Relaxed crystal structures

Tl2TeO4 (P42/mbc), relaxed in r2SCAN:
{"group": "P4_2/mbc", "cell": {"a": 9.404, "c": 6.129}, "sites": [["Te", "4d", 0, 0.5, 0.25], ["Tl", "8h", 0.1148, 0.1597, 0], ["O", "8g", 0.3599, 0.8599, 0.25], ["O", "8h", 0.094, 0.6028, 0]]}

PbSn2O4 (P42/mbc), relaxed in r2SCAN:
{"group": "P4_2/mbc", "cell": {"a": 8.81, "c": 6.469}, "sites": [["Pb", "4d", 0, 0.5, 0.25], ["Sn", "8h", 0.1524, 0.1682, 0], ["O", "8g", 0.3255, 0.8255, 0.25], ["O", "8h", 0.0991, 0.6356, 0]]}

SnGe2O4 (P42/mbc), relaxed in r2SCAN:
{"group": "P4_2/mbc", "cell": {"a": 8.337, "c": 6.074}, "sites": [["Sn", "4d", 0, 0.5, 0.25], ["Ge", "8h", 0.1586, 0.1711, 0], ["O", "8g", 0.3236, 0.8236, 0.25], ["O", "8h", 0.1081, 0.6271, 0]]}

Sn3O4 (P42/mbc), relaxed in HSEsol:
{"group": "P4_2/mbc", "cell": {"a": 8.591, "c": 6.163}, "sites": [["Sn", "4d", 0, 0.5, 0.25], ["Sn", "8h", 0.1474, 0.1653, 0], ["O", "8g", 0.3314, 0.8314, 0.25], ["O", "8h", 0.1005, 0.6243, 0]]}
